Relaxed structures from a DFT study of H at the Σ7 (21-30)[0001] symmetric tilt grain boundary in hcp Ru

They can include metastable forms and reference structures, such as a clean host or a free molecule. Learned potentials proposed many of the starting structures, and made any amorphous part.

A bicrystal and its third vector (HRu108), relaxed in r2SCAN:
109
Lattice="4.2623 7.1544 -0.0015 -4.2623 7.1544 -0.0007 -0.0023 -0.0038 24.5045" pbc="T T T"
Ru 1.066 2.714 0.56
Ru -1.065 4.312 0.595
Ru 1.066 9.869 0.561
Ru -1.065 11.466 0.593
Ru -3.196 7.284 0.982
Ru 1.066 7.284 0.982
Ru -1.065 8.841 1.774
Ru 3.197 8.841 1.774
Ru 1.066 4.816 2.067
Ru 1.066 11.97 2.068
Ru -1.065 6.302 2.337
Ru 3.197 6.302 2.335
Ru 1.066 2.237 3.131
Ru 1.066 9.391 3.13
Ru -1.065 3.786 3.301
Ru -1.065 10.94 3.299
Ru -3.196 6.846 3.833
Ru 1.066 6.846 3.831
Ru -1.064 8.362 4.285
Ru 3.197 8.362 4.285
Ru 1.066 4.293 4.774
Ru 1.066 11.447 4.775
Ru -1.065 5.838 5.036
Ru 3.198 5.838 5.034
Ru -3.196 8.878 5.736
Ru 1.066 8.878 5.739
Ru -1.065 3.26 5.987
Ru -1.065 10.414 5.986
Ru -3.196 6.345 6.518
Ru 1.066 6.344 6.517
Ru -1.066 7.87 6.924
Ru 3.198 7.87 6.924
Ru 1.066 3.79 7.442
Ru 1.066 10.942 7.443
Ru -1.066 5.321 7.675
Ru -1.064 12.475 7.674
Ru -3.196 8.399 8.395
Ru 1.066 8.398 8.396
Ru -1.065 2.775 8.677
Ru -1.064 9.93 8.674
Ru -3.196 5.842 9.113
Ru 1.065 5.834 9.111
Ru 3.192 7.352 9.543
Ru -1.061 7.355 9.55
Ru 1.07 3.271 10.15
Ru 1.066 10.416 10.155
Ru -1.065 4.824 10.277
Ru -1.065 11.982 10.276
Ru -3.19 7.844 11.14
Ru 1.059 7.863 11.178
Ru -1.085 2.199 11.402
Ru -1.065 9.335 11.419
Ru -3.193 5.485 11.648
Ru 1.071 5.5 11.648
H 0.18 1.149 12.826
Ru 1.075 2.866 12.847
Ru -1.068 4.446 12.814
Ru 1.061 9.993 12.845
Ru -1.055 11.589 12.816
Ru 3.165 6.992 13.244
Ru -1.049 7.011 13.259
Ru -3.197 5.461 14.032
Ru 1.043 5.451 14.034
Ru -1.082 2.353 14.348
Ru -1.067 9.497 14.333
Ru -3.187 8.001 14.627
Ru 1.06 8.005 14.609
Ru -1.074 4.914 15.396
Ru -1.069 12.075 15.385
Ru 1.065 3.373 15.57
Ru 1.063 10.522 15.563
Ru -1.068 7.463 16.101
Ru 3.189 7.46 16.106
Ru -3.2 5.949 16.549
Ru 1.062 5.946 16.545
Ru -1.069 2.861 17.039
Ru -1.067 10.017 17.037
Ru -3.202 8.47 17.298
Ru 1.06 8.47 17.299
Ru -1.069 5.43 18.003
Ru 3.193 5.43 18.001
Ru 1.063 3.894 18.254
Ru 1.062 11.048 18.253
Ru -1.07 7.964 18.78
Ru 3.192 7.963 18.78
Ru -3.201 6.439 19.192
Ru 1.061 6.439 19.19
Ru -1.07 3.364 19.71
Ru -1.07 10.519 19.707
Ru 1.062 1.833 19.935
Ru 1.062 8.988 19.934
Ru -1.07 5.91 20.664
Ru 3.193 5.91 20.661
Ru 1.061 4.38 20.938
Ru 1.061 11.534 20.938
Ru -1.069 8.47 21.369
Ru 3.193 8.471 21.37
Ru -3.201 6.952 21.824
Ru 1.062 6.952 21.822
Ru -1.07 3.896 22.423
Ru -1.07 11.051 22.421
Ru 1.062 2.325 22.535
Ru 1.061 9.479 22.535
Ru -1.07 6.441 23.452
Ru 3.193 6.442 23.45
Ru 1.062 4.98 23.697
Ru 1.061 12.134 23.696
Ru -1.069 8.807 23.897
Ru 3.193 8.807 23.897

A bicrystal and its third vector (HRu54), relaxed in r2SCAN:
55
Lattice="4.2623 0 -0.0007 0 7.1544 -0.0027 -0.0038 -0.0094 24.54" pbc="T T T"
Ru 1.066 2.713 0.561
Ru 3.198 4.311 0.594
Ru 1.066 0.13 0.994
Ru 3.197 1.686 1.776
Ru 1.066 4.81 2.072
Ru 3.198 6.3 2.339
Ru 1.066 2.232 3.131
Ru 3.197 3.785 3.304
Ru 1.066 6.844 3.835
Ru 3.197 1.207 4.289
Ru 1.066 4.29 4.776
Ru 3.198 5.835 5.039
Ru 1.066 1.721 5.741
Ru 3.197 3.259 5.986
Ru 1.066 6.342 6.524
Ru 3.197 0.712 6.927
Ru 1.066 3.783 7.448
Ru 3.198 5.319 7.682
Ru 1.066 1.239 8.4
Ru 3.198 2.772 8.681
Ru 1.065 5.833 9.122
Ru 3.197 0.193 9.542
Ru 1.068 3.27 10.151
Ru 3.198 4.818 10.287
Ru 1.066 0.682 11.142
Ru 3.179 2.206 11.39
Ru 1.073 5.478 11.667
H 0.162 1.147 12.82
Ru 3.203 4.429 12.837
Ru 1.071 2.852 12.864
Ru 3.189 6.966 13.297
Ru 1.045 5.432 14.058
Ru 3.181 2.349 14.384
Ru 1.07 0.834 14.668
Ru 3.187 4.909 15.416
Ru 1.062 3.36 15.604
Ru 3.188 0.297 16.144
Ru 1.06 5.937 16.577
Ru 3.192 2.852 17.069
Ru 1.057 1.305 17.333
Ru 3.191 5.419 18.035
Ru 1.06 3.88 18.285
Ru 3.189 0.798 18.815
Ru 1.058 6.428 19.224
Ru 3.19 3.356 19.746
Ru 1.059 1.822 19.97
Ru 3.191 5.9 20.697
Ru 1.058 4.371 20.973
Ru 3.19 1.307 21.404
Ru 1.059 6.942 21.856
Ru 3.19 3.886 22.457
Ru 1.059 2.314 22.571
Ru 3.19 6.432 23.486
Ru 1.059 4.968 23.732
Ru 3.19 1.642 23.932
